Relaxed structures from a DFT study of an O vacancy near the interface of SiO2 on Si(001) under 1.5% biaxial tension

They can include metastable forms and reference structures, such as a clean host or a free molecule. Learned potentials proposed many of the starting structures, and made any amorphous part.

A periodic cell (H12O137Si266, charge +2), relaxed in HSE06:
415
Lattice="11.0519 11.0519 0 -11.0519 11.0519 0 0.5807 0.1501 29.684" pbc="T T T"
O -8.191 8.319 0.193
O 2.865 8.311 0.179
O -2.596 2.735 0.286
O -2.602 13.799 0.294
Si 1.707 7.209 0.623
Si 3.992 9.439 0.642
Si 1.707 18.265 0.634
Si -1.748 9.251 0.736
Si -7.065 9.45 0.655
Si -9.723 12.335 0.734
Si 1.318 12.337 0.728
Si -6.563 15.245 0.65
Si 4.471 15.228 0.663
Si -3.458 7.5 0.785
Si 7.364 12.646 0.781
Si -3.687 12.653 0.792
Si -3.458 18.549 0.796
Si -1.747 20.298 0.752
Si -1.481 3.814 0.865
Si -1.485 14.873 0.875
Si 2.894 5.513 1.86
Si -5.374 8.332 1.935
Si 5.675 8.33 1.939
Si 2.888 16.562 1.866
Si -2.603 5.595 1.972
Si 0.098 8.327 1.959
Si -8.186 11.063 1.995
Si 2.867 11.063 1.975
Si -2.604 16.648 1.987
Si 0.099 19.378 1.973
Si -2.617 11.009 2.081
Si 8.43 11.009 2.084
Si -5.29 13.863 2.057
Si 5.762 13.854 2.054
Si 0.065 2.649 2.169
Si 0.067 13.706 2.169
Si 1.524 4.149 3.297
Si -6.747 6.875 3.254
Si 4.303 6.875 3.259
Si -9.579 9.699 3.347
Si 1.475 9.699 3.333
Si 4.291 12.447 3.304
Si -6.758 12.454 3.311
Si 1.521 15.201 3.299
Si -3.973 4.224 3.38
Si -1.185 6.886 3.35
Si -4.095 9.714 3.378
Si 6.953 9.713 3.383
Si -3.973 15.277 3.391
Si -1.185 17.938 3.362
Si -1.262 12.338 3.489
Si 9.785 12.338 3.492
Si -8.151 8.271 4.613
Si -2.644 8.287 4.645
Si 2.897 8.276 4.612
Si -2.634 2.776 4.716
Si -5.407 5.549 4.693
Si 0.17 5.515 4.699
Si -5.427 11.09 4.724
Si 5.618 11.09 4.725
Si -8.15 13.828 4.657
Si -2.628 13.825 4.718
Si 2.902 13.826 4.652
Si -5.408 16.602 4.7
Si 0.173 16.561 4.701
Si -2.646 19.34 4.652
Si 0.145 11.008 4.777
Si 0.14 22.06 4.784
Si -1.228 4.135 6.038
Si -4.015 6.924 6.022
Si 1.541 6.915 6.018
Si -1.278 9.637 6.049
Si -6.806 9.661 6.007
Si 4.239 9.667 6.011
Si -9.529 12.444 6.033
Si 1.525 12.445 6.031
Si -6.78 15.205 6.024
Si -1.221 15.184 6.04
Si 4.271 15.205 6.018
Si -4.017 17.978 6.029
Si 1.546 17.958 6.015
Si -4.026 12.46 6.053
Si 7.016 12.464 6.052
Si -1.28 20.688 6.057
Si 0.137 2.753 7.388
Si -2.634 5.521 7.354
Si 2.899 5.531 7.378
Si -5.407 8.301 7.364
Si 0.125 8.275 7.367
Si 5.638 8.307 7.364
Si -8.17 11.044 7.363
Si -2.64 11.053 7.38
Si 2.877 11.053 7.371
Si 8.402 11.057 7.378
Si -5.403 13.834 7.378
Si 0.143 13.802 7.392
Si 5.639 13.839 7.381
Si -2.628 16.57 7.351
Si 2.904 16.581 7.381
Si 0.13 19.311 7.359
Si 1.523 4.132 8.714
Si -1.243 6.883 8.696
Si 4.271 6.923 8.724
Si -4.034 9.68 8.716
Si 1.48 9.687 8.713
Si 7.005 9.691 8.716
Si -6.787 12.436 8.684
Si -1.255 12.427 8.737
Si 4.255 12.449 8.697
Si 9.789 12.429 8.73
Si -4.007 15.206 8.713
Si 1.524 15.187 8.72
Si 7.033 15.207 8.718
Si -1.245 17.934 8.697
Si 4.282 17.966 8.729
Si 1.491 20.712 8.697
Si 0.132 5.502 10.039
Si -2.639 8.262 10.014
Si 8.4 8.266 10.004
Si -5.424 11.082 10.039
Si 5.615 11.093 10.046
Si 0.129 16.552 10.045
Si 5.664 5.53 10.051
Si 2.855 8.307 10.05
Si 11.175 11.03 10.054
Si 0.123 11.06 10.103
Si -8.141 13.801 10.052
Si -2.645 13.814 10.073
Si 2.906 13.82 10.079
Si 8.4 13.823 10.071
Si 5.665 16.584 10.08
Si 2.877 19.352 10.056
Si 9.756 9.634 11.35
Si -1.24 4.141 11.397
Si 4.298 4.138 11.393
Si -3.982 6.896 11.409
Si 1.508 6.871 11.381
Si 7.033 6.92 11.389
Si -1.282 9.623 11.37
Si -6.798 9.711 11.382
Si 4.206 9.739 11.37
Si -9.514 12.399 11.378
Si -4.072 12.457 11.407
Si 1.533 12.466 11.448
Si 6.97 12.473 11.41
Si -1.255 15.203 11.408
Si 4.291 15.192 11.438
Si 1.51 17.924 11.38
Si 5.593 8.34 12.63
Si 8.328 11.005 12.646
Si 0.164 2.734 12.677
Si 2.932 5.516 12.724
Si 0.071 8.196 12.701
Si -5.385 8.332 12.659
Si -2.713 10.996 12.653
Si -2.658 16.559 12.748
Si 0.068 19.261 12.672
Si -2.599 5.51 12.781
Si -8.156 11.056 12.794
Si 2.875 11.082 12.827
Si -5.417 13.849 12.819
Si 0.129 13.858 12.778
Si 2.927 16.604 12.772
Si 5.645 13.86 12.861
Si -1.321 12.372 13.909
Si 9.76 12.369 13.874
Si 1.56 4.097 14.031
Si 4.303 6.982 14.021
Si 1.439 9.568 13.989
Si 6.89 9.703 14.015
Si 4.373 18.021 14.042
Si 1.463 20.596 13.97
Si -4.058 9.65 14.074
Si -1.331 17.968 14.097
Si -1.244 6.862 14.178
Si -6.79 12.463 14.197
Si 4.251 12.487 14.235
Si 1.565 15.248 14.164
Si 7.106 15.231 14.198
Si -4.013 15.25 14.175
Si -0.019 10.91 15.22
Si 11.03 10.874 15.162
Si 8.225 8.294 15.329
Si -2.58 13.735 15.337
Si 2.91 19.333 15.348
Si 0.215 5.42 15.421
Si 2.834 8.265 15.357
Si 8.542 13.701 15.368
Si 3.067 3.003 15.525
Si -5.172 5.819 15.476
Si 5.789 5.817 15.455
Si -2.676 8.298 15.456
Si -5.382 11.046 15.47
Si 5.657 11.068 15.528
Si 3.068 14.073 15.616
Si 0.023 16.685 15.613
O 1.054 11.934 15.927
O -10.046 11.816 16.015
Si 9.48 9.777 16.524
Si -0.756 3.629 16.607
Si 4.217 4.678 16.648
Si -0.833 14.69 16.593
Si 1.79 6.623 16.71
Si -6.936 9.748 16.706
Si 4.066 9.735 16.687
Si -1.539 9.89 16.703
Si -3.689 12.18 16.722
Si 4.364 15.675 16.674
Si 7.452 12.132 16.758
Si 2.017 17.697 16.799
O 2.368 2.572 16.998
Si 6.966 7.206 17.016
Si 0.819 13.081 17.041
Si 0.862 1.979 17.06
Si -4.024 7.22 17.07
O 2.327 13.693 17.074
O 3.016 5.654 17.228
O 8.531 10.947 17.228
O -2.599 11.05 17.223
O 3.161 16.665 17.275
H -7.861 10.655 17.441
H 3.173 10.65 17.451
O -0.861 19.757 17.615
Si -0.394 18.203 17.694
O -6.038 15.03 17.885
O 5.193 14.979 17.887
H -1.153 4.007 17.98
O 1.033 7.279 17.996
O -0.932 9.094 18.002
O -4.257 13.035 17.993
H -1.251 14.96 17.982
O 7.007 13.028 18.062
O 1.173 18.187 18.146
Si 5.471 8.647 18.153
Si -5.541 8.66 18.191
O 0.293 12.326 18.364
O 0.495 1.236 18.475
Si -4.732 14.448 18.619
O -3.502 15.515 18.596
O -1.394 17.331 18.601
O -3.35 4.505 18.669
Si -0.311 7.78 18.735
Si 6.505 14.451 18.664
O -1.376 6.542 18.751
Si -3.013 17.049 18.839
Si -2.941 6.079 18.924
O -4.973 9.967 19.027
O 6.097 9.95 18.964
O -6.139 7.644 19.344
O 4.915 7.646 19.335
Si 0.142 1.483 20.002
Si 0.074 12.297 19.96
O -5.181 14.195 20.132
O 0.115 8.262 20.219
O 6.015 14.191 20.168
O -1.514 12.272 20.334
O 9.621 12.281 20.319
O -3.17 17.34 20.442
O 0.677 2.9 20.465
O -3.222 6.337 20.514
Si 5.884 10.508 20.468
Si -5.269 10.559 20.513
O 0.703 10.905 20.517
O 0.807 13.621 20.504
O -6.271 11.83 20.583
O 4.972 11.822 20.604
O 3.421 13.927 20.795
O -7.755 13.976 20.813
Si -6.333 7.799 20.949
Si 4.77 7.801 20.944
O -10.114 11.331 20.892
O 7.377 10.875 20.984
Si -6.264 13.396 21.014
Si 4.914 13.386 21.027
O 1.821 5.15 21.104
O -3.856 11.059 21.092
O 1.821 16.01 21.114
Si 0.025 9.576 21.162
Si 1.894 3.541 21.337
O 3.242 7.461 21.331
O -6.001 9.348 21.331
O 5.199 9.322 21.333
Si 1.957 14.381 21.337
O 3.185 18.405 21.261
O -1.548 9.887 21.411
Si -2.302 11.318 21.398
Si 8.795 11.406 21.406
O 5.728 6.784 21.744
O 9.776 10.066 21.662
O -5.368 6.839 21.805
Si 0.28 21.264 21.762
Si -3.858 17.191 21.918
Si -3.892 6.201 21.988
Si 2.482 17.165 22.033
Si 2.493 6.249 22.091
O -3.955 15.649 22.416
O -3.974 4.652 22.482
O -5.749 13.618 22.529
O 0.759 9.285 22.56
O 5.393 13.607 22.556
O 1.076 20.35 22.719
O 1.548 3.057 22.834
O -2.195 12.024 22.832
O 8.785 12.174 22.795
O 3.599 5.373 22.88
O 1.701 13.944 22.861
O 3.603 16.407 22.896
O 1.378 17.8 23.046
O -3.12 7.046 23.131
O -3.074 18.051 23.054
O 1.439 6.835 23.15
Si -4.745 14.581 23.366
Si 6.317 14.618 23.422
H 2.003 3.443 23.591
H 2.114 14.405 23.595
Si 0.715 8.165 23.72
Si 0.768 19.077 23.786
O -0.807 18.937 23.92
O -0.798 7.784 24.061
O -3.751 13.62 24.2
Si -2.831 12.284 24.282
Si 8.208 12.34 24.306
O 7.316 13.685 24.296
Si 4.035 5.201 24.415
O -5.628 15.442 24.414
Si 4.013 16.255 24.441
Si -2.254 18.388 24.41
Si -2.266 7.321 24.484
O 5.393 15.435 24.462
O -3.698 10.964 24.71
O 7.371 10.987 24.669
O 2.816 4.325 25.049
O 1.439 8.714 25.037
O 4.206 6.657 25.073
O 2.784 15.395 25.065
O 4.182 17.716 25.088
O 9.52 12.556 25.224
O 1.436 19.503 25.16
O -2.166 5.918 25.304
O 8.157 8.542 25.298
O -1.582 12.577 25.265
O -2.068 17.023 25.263
O -2.897 8.519 25.393
H -8.21 10.53 25.427
O -5.418 8.897 25.483
O 5.637 8.906 25.457
H 2.934 10.695 25.537
Si 7.051 9.698 25.637
Si -3.996 9.685 25.679
O 0.847 2.732 25.873
O 0.823 13.799 25.889
Si -6.32 7.732 26.181
Si 4.705 7.755 26.157
Si 2.259 9.548 26.154
Si 2.251 20.479 26.196
Si 2.12 3.628 26.337
Si -0.649 2.273 26.352
Si -0.678 13.342 26.362
Si 2.097 14.682 26.352
O -1.45 3.651 26.695
Si -1.879 5.228 26.744
O 3.401 8.523 26.745
O -1.458 14.743 26.692
Si -1.867 16.321 26.721
O -7.617 8.489 26.814
O -7.8 13.751 27.011
O 3.24 13.757 27.014
O 7.046 10.35 27.126
O -5.58 15.236 27.133
O -5.459 6.852 27.244
O 5.553 6.889 27.249
O -4.021 10.334 27.169
O 5.478 15.21 27.154
O 1.677 4.806 27.33
O 1.223 10.114 27.271
O 1.668 15.867 27.346
O 1.214 21.109 27.267
O -0.66 6.066 27.435
O -0.659 17.15 27.444
O -0.427 1.149 27.51
O -0.448 12.239 27.541
O -5.586 12.52 27.485
O 5.447 12.503 27.49
O -3.276 16.477 27.493
O -3.257 5.351 27.577
Si -6.355 13.925 27.718
Si 4.682 13.91 27.729
Si -4.86 16.544 27.797
Si 6.205 16.508 27.825
Si -4.796 11.297 28.221
Si 6.262 11.285 28.206
Si 0.632 5.572 28.293
Si 0.216 10.924 28.255
Si 11.281 10.901 28.256
Si 0.626 16.639 28.304
O -0.897 9.892 28.849
O 10.164 9.887 28.863
O 1.457 6.768 29.003
H -3.169 7.396 29.039
O 5.232 10.328 29.012
O -5.848 10.363 29.029
O 1.455 17.836 29.008
H -3.159 18.446 29.047
O -3.718 12.008 29.185
O 7.343 11.999 29.167
O 0.056 4.498 29.34
O 4.477 14.243 29.3
O -6.558 14.261 29.288
H 2.493 2.347 29.434
H 2.465 13.388 29.407
O 0.042 15.572 29.351
O -5.109 16.447 29.401
O 5.918 16.439 29.422
O -10.016 11.395 29.555
O 0.997 11.398 29.583

A periodic cell (H12O137Si266, charge +1, net moment 1 μB), relaxed in HSE06:
415
Lattice="11.0519 11.0519 0 -11.0519 11.0519 0 0.5807 0.1501 29.684" pbc="T T T"
O -8.187 8.317 0.191
O 2.865 8.312 0.175
O -2.597 2.737 0.285
O -2.599 13.797 0.292
Si 1.707 7.211 0.623
Si 3.991 9.44 0.643
Si -6.565 15.247 0.649
Si 1.711 18.264 0.638
Si -1.745 9.252 0.736
Si -7.063 9.448 0.658
Si -9.722 12.33 0.727
Si 1.319 12.337 0.729
Si 4.471 15.232 0.666
Si -3.455 7.5 0.786
Si 7.364 12.647 0.782
Si -3.687 12.654 0.791
Si -3.455 18.547 0.794
Si -1.746 20.297 0.751
Si -1.482 3.814 0.868
Si -1.481 14.869 0.877
Si 2.895 5.514 1.857
Si -5.371 8.331 1.937
Si 5.678 8.329 1.936
Si 2.89 16.562 1.871
Si -2.601 5.595 1.975
Si 0.1 8.328 1.96
Si -8.185 11.063 1.993
Si 2.868 11.062 1.976
Si -2.6 16.647 1.986
Si 0.102 19.378 1.974
Si -2.616 11.01 2.08
Si 8.433 11.009 2.081
Si -5.29 13.865 2.054
Si 5.763 13.856 2.055
Si 0.069 2.646 2.163
Si 0.069 13.703 2.173
Si 1.528 4.144 3.29
Si -6.743 6.875 3.258
Si 4.307 6.874 3.256
Si -9.575 9.698 3.348
Si 1.478 9.698 3.337
Si 4.294 12.446 3.305
Si -6.756 12.453 3.309
Si 1.524 15.198 3.303
Si -3.969 4.223 3.382
Si -1.18 6.885 3.351
Si -4.09 9.712 3.38
Si 6.958 9.711 3.38
Si -3.971 15.276 3.389
Si -1.181 17.937 3.362
Si -1.261 12.335 3.492
Si 9.791 12.335 3.489
Si -8.147 8.272 4.615
Si -2.638 8.285 4.649
Si 2.903 8.273 4.611
Si -2.626 2.773 4.714
Si -5.402 5.548 4.696
Si 0.178 5.508 4.691
Si -5.424 11.089 4.723
Si 5.625 11.088 4.723
Si -8.146 13.827 4.656
Si -2.626 13.824 4.718
Si 2.907 13.824 4.656
Si -5.404 16.602 4.699
Si 0.177 16.56 4.703
Si -2.641 19.339 4.653
Si 0.148 11.005 4.781
Si 0.144 22.06 4.785
Si -1.217 4.132 6.034
Si -4.008 6.922 6.025
Si 1.55 6.904 6.01
Si -6.801 9.662 6.008
Si 4.249 9.662 6.008
Si -9.523 12.444 6.034
Si 1.531 12.441 6.034
Si 7.026 12.46 6.048
Si -6.776 15.204 6.024
Si -1.218 15.182 6.041
Si 4.278 15.202 6.022
Si -4.01 17.976 6.029
Si 1.551 17.957 6.016
Si -1.271 9.632 6.055
Si -4.025 12.459 6.052
Si -1.274 20.686 6.058
Si 0.144 2.753 7.39
Si -2.621 5.516 7.35
Si 2.907 5.531 7.381
Si -5.402 8.303 7.364
Si 0.137 8.258 7.36
Si 5.648 8.306 7.366
Si -8.165 11.044 7.365
Si 2.888 11.045 7.367
Si -2.638 11.053 7.38
Si 8.41 11.056 7.38
Si -5.4 13.834 7.379
Si 0.148 13.802 7.393
Si 5.653 13.833 7.378
Si -2.622 16.57 7.353
Si 2.91 16.58 7.382
Si 0.136 19.311 7.362
Si 1.528 4.135 8.718
Si -1.237 6.879 8.697
Si 4.285 6.919 8.729
Si -4.034 9.684 8.719
Si 1.499 9.66 8.7
Si 7.016 9.688 8.721
Si -6.785 12.439 8.688
Si -1.249 12.423 8.735
Si 4.269 12.44 8.691
Si 9.799 12.428 8.734
Si -4 15.203 8.713
Si 1.531 15.185 8.72
Si 7.052 15.201 8.711
Si -1.237 17.932 8.701
Si 4.289 17.967 8.729
Si 1.498 20.712 8.701
Si 0.136 5.5 10.048
Si -2.637 8.263 10.01
Si 8.413 8.266 10.012
Si -5.426 11.086 10.046
Si 0.139 16.552 10.049
Si 2.881 8.304 10.063
Si 0.135 11.027 10.066
Si 5.629 11.09 10.051
Si -8.137 13.807 10.058
Si -2.637 13.816 10.074
Si 2.919 13.808 10.063
Si 8.411 13.817 10.079
Si -5.372 16.583 10.059
Si 5.684 16.578 10.061
Si 2.882 19.351 10.06
Si 0.13 22.081 10.061
Si -1.239 4.142 11.412
Si -3.986 6.904 11.401
Si 1.517 6.873 11.385
Si 7.059 6.91 11.401
Si -1.277 9.623 11.362
Si 9.772 9.63 11.362
Si -6.807 9.721 11.391
Si 4.246 9.727 11.395
Si -9.513 12.409 11.384
Si 1.542 12.413 11.388
Si -4.068 12.461 11.408
Si 6.983 12.463 11.422
Si -6.743 15.193 11.398
Si -1.236 15.192 11.41
Si 4.314 15.191 11.407
Si 1.523 17.921 11.387
Si 0.164 2.733 12.696
Si 2.943 5.522 12.728
Si 0.077 8.203 12.698
Si -5.399 8.33 12.658
Si 5.649 8.336 12.666
Si -2.709 10.996 12.65
Si 8.341 10.993 12.664
Si 0.167 13.788 12.701
Si 2.948 16.57 12.739
Si 0.078 19.258 12.687
Si -2.609 5.524 12.78
Si -8.17 11.07 12.809
Si 2.889 11.078 12.815
Si -5.405 13.858 12.829
Si -2.614 16.576 12.767
Si 5.648 13.86 12.85
Si -1.307 12.375 13.89
Si 9.751 12.371 13.898
Si 1.569 4.107 14.037
Si 4.319 6.986 14.027
Si 1.449 9.575 13.985
Si 4.336 18.031 14.031
Si 1.449 20.613 13.991
Si -4.067 9.656 14.063
Si 6.98 9.657 14.084
Si 1.575 15.157 14.052
Si -1.246 6.876 14.173
Si -6.787 12.475 14.205
Si 4.262 12.482 14.231
Si -3.984 15.258 14.175
Si 7.076 15.263 14.192
Si -1.247 17.932 14.151
Si -0.02 10.914 15.21
Si 11.025 10.897 15.219
Si 8.519 13.746 15.349
Si -2.542 13.75 15.338
Si 0.218 5.439 15.415
Si -2.685 8.309 15.448
Si 2.845 8.274 15.356
Si 0.215 16.524 15.409
Si 2.868 19.325 15.359
Si 3.079 3.024 15.541
Si -5.221 5.838 15.48
Si 5.812 5.826 15.456
Si 8.38 8.292 15.462
Si -5.379 11.054 15.474
Si 5.67 11.057 15.502
Si 3.071 14.076 15.582
O 1.04 11.936 15.932
O 1.04 0.839 15.969
Si -0.775 3.661 16.596
Si -0.789 14.738 16.568
Si 4.237 4.7 16.658
Si 1.797 6.636 16.709
Si 4.077 9.746 16.685
Si -6.954 9.752 16.682
Si -1.543 9.898 16.691
Si 9.489 9.909 16.707
Si -3.675 12.2 16.708
Si 7.383 12.217 16.732
Si 4.268 15.745 16.684
Si 1.845 17.672 16.705
Si 0.858 2.026 17.042
O 2.364 2.626 17.018
Si 6.975 7.21 17.034
Si 0.819 13.096 17.037
O 2.334 13.691 17.048
Si -4.047 7.241 17.053
O 3.03 5.676 17.231
O -2.595 11.061 17.219
O 8.47 11.084 17.261
O 3.062 16.724 17.263
H -7.858 10.678 17.421
H 3.181 10.668 17.437
Si -0.616 18.51 17.763
O -6.016 15.066 17.905
H -1.211 15.103 17.936
O 5.095 15.094 17.932
H -1.176 4.038 17.969
O 1.027 7.281 17.997
O -0.932 9.103 17.992
O -4.24 13.064 17.979
O 6.88 13.11 18.011
O 0.992 18.294 17.992
O -0.959 20.109 18.022
Si 5.471 8.65 18.159
Si -5.565 8.673 18.177
O 0.458 1.257 18.437
O 0.306 12.339 18.37
Si -4.709 14.467 18.628
O -3.478 15.531 18.644
O -3.403 4.542 18.659
O -1.395 6.555 18.74
Si -0.321 7.787 18.724
Si 6.418 14.525 18.652
O -1.453 17.497 18.728
Si -2.967 6.109 18.909
Si -3.041 17.088 18.885
O -4.987 9.973 19.025
O 6.093 9.955 18.974
O -6.148 7.652 19.337
O 4.911 7.656 19.352
Si 0.116 1.478 19.97
Si 0.057 12.302 19.956
O -5.173 14.182 20.135
O 0.097 8.267 20.214
O 5.968 14.234 20.165
O -1.535 12.266 20.321
O 9.597 12.288 20.307
O 0.67 2.882 20.453
O -3.23 6.359 20.509
Si 5.855 10.527 20.466
Si -5.285 10.559 20.509
O 0.684 10.91 20.521
O 0.767 13.626 20.529
O -3.261 17.365 20.483
O -6.29 11.828 20.583
O 4.946 11.845 20.581
O -10.142 11.307 20.836
O 3.383 13.926 20.811
O -7.759 13.986 20.796
Si -6.345 7.801 20.938
Si 4.737 7.824 20.956
O 7.338 10.905 21.006
Si -6.272 13.395 21.005
Si 4.884 13.404 21.019
O 1.8 5.142 21.098
O -3.875 11.059 21.096
O 1.796 16.015 21.12
Si 0.007 9.579 21.157
Si 1.883 3.532 21.322
O 3.205 7.467 21.32
O -6.015 9.348 21.331
O 5.15 9.353 21.335
Si 1.922 14.387 21.349
O 3.173 18.404 21.258
O -1.564 9.89 21.416
Si -2.32 11.32 21.392
Si 8.776 11.408 21.393
O 9.741 10.054 21.623
Si 0.247 21.235 21.694
O -5.382 6.839 21.801
O 5.673 6.829 21.81
Si -3.903 6.208 21.977
Si -3.918 17.215 21.958
Si 2.47 17.166 22.03
Si 2.467 6.247 22.079
O -4.007 15.669 22.444
O -3.979 4.657 22.471
O -5.774 13.615 22.528
O 5.379 13.611 22.547
O 0.744 9.285 22.556
O 1.045 20.333 22.661
O 1.546 3.044 22.821
O -2.21 12.034 22.825
O 8.801 12.159 22.794
O 3.575 5.378 22.875
O 1.666 13.961 22.878
O 3.592 16.403 22.89
O 1.412 6.828 23.142
O -3.136 7.048 23.131
O 1.374 17.799 23.055
O -3.115 18.061 23.092
Si -4.781 14.577 23.375
Si 6.311 14.62 23.406
H 1.988 3.444 23.577
H 2.099 14.421 23.602
Si 0.7 8.163 23.713
Si 0.753 19.088 23.76
O -0.821 18.94 23.911
O -0.813 7.791 24.063
O -3.775 13.62 24.201
Si -2.845 12.291 24.275
Si 8.206 12.338 24.296
O 7.312 13.682 24.273
Si 4.005 5.205 24.41
O -5.673 15.421 24.428
Si 4.011 16.255 24.432
Si -2.261 18.396 24.423
Si -2.28 7.323 24.481
O 5.393 15.437 24.453
O -3.704 10.967 24.707
O 7.366 10.988 24.667
O 2.779 4.339 25.043
O 1.433 8.706 25.029
O 4.193 6.659 25.07
O 2.787 15.395 25.067
O 4.181 17.717 25.078
O 1.425 19.546 25.123
O 9.507 12.561 25.228
O -2.173 5.921 25.303
O 8.164 8.551 25.321
O -1.594 12.59 25.258
O -2.06 17.031 25.274
O -2.913 8.518 25.394
H -8.202 10.554 25.434
O -5.431 8.905 25.483
O 5.639 8.903 25.454
H 2.924 10.692 25.521
Si 7.049 9.702 25.64
Si -4.006 9.69 25.676
O 0.834 2.733 25.881
O 0.818 13.802 25.888
Si 2.252 9.546 26.143
Si -6.333 7.736 26.173
Si 4.7 7.756 26.151
Si 2.242 20.496 26.179
Si 2.105 3.634 26.337
Si -0.664 2.275 26.356
Si -0.684 13.345 26.357
Si 2.093 14.684 26.35
O -1.461 3.655 26.699
Si -1.889 5.234 26.744
O 3.398 8.528 26.738
O -1.459 14.747 26.697
Si -1.867 16.325 26.729
O -7.638 8.489 26.796
O -7.803 13.763 27.001
O 3.232 13.758 27.018
O 7.038 10.358 27.127
O -5.576 15.235 27.134
O -5.475 6.859 27.242
O 5.547 6.888 27.244
O -4.027 10.339 27.166
O 5.467 15.217 27.151
O 1.667 4.81 27.333
O 1.217 10.115 27.26
O 1.664 15.871 27.342
O 1.203 21.117 27.253
O -0.67 6.07 27.438
O -0.442 1.152 27.515
O -0.455 12.236 27.531
O -5.597 12.521 27.487
O 5.443 12.51 27.49
O -3.278 16.481 27.496
O -0.663 17.151 27.459
O -3.27 5.36 27.573
Si -6.361 13.93 27.716
Si 4.676 13.915 27.73
Si -4.862 16.546 27.797
Si 6.193 16.516 27.823
Si 0.214 10.926 28.248
Si -4.801 11.3 28.221
Si 6.256 11.292 28.208
Si 0.624 5.577 28.295
Si 11.273 10.901 28.252
Si 0.628 16.638 28.31
O -0.894 9.893 28.847
O 10.162 9.883 28.859
O 1.451 6.773 29.002
H -3.165 7.396 29.04
O 5.227 10.334 29.012
O -5.849 10.362 29.03
O 1.46 17.833 29.013
H -3.154 18.445 29.045
O -3.72 12.013 29.181
O 7.339 12.005 29.166
O 0.051 4.502 29.342
O 4.477 14.248 29.301
O -6.567 14.268 29.285
H 2.493 2.337 29.422
H 2.469 13.394 29.415
O 0.051 15.564 29.354
O 5.911 16.446 29.419
O -5.113 16.451 29.4
O -10.016 11.391 29.548
O 1.002 11.404 29.569
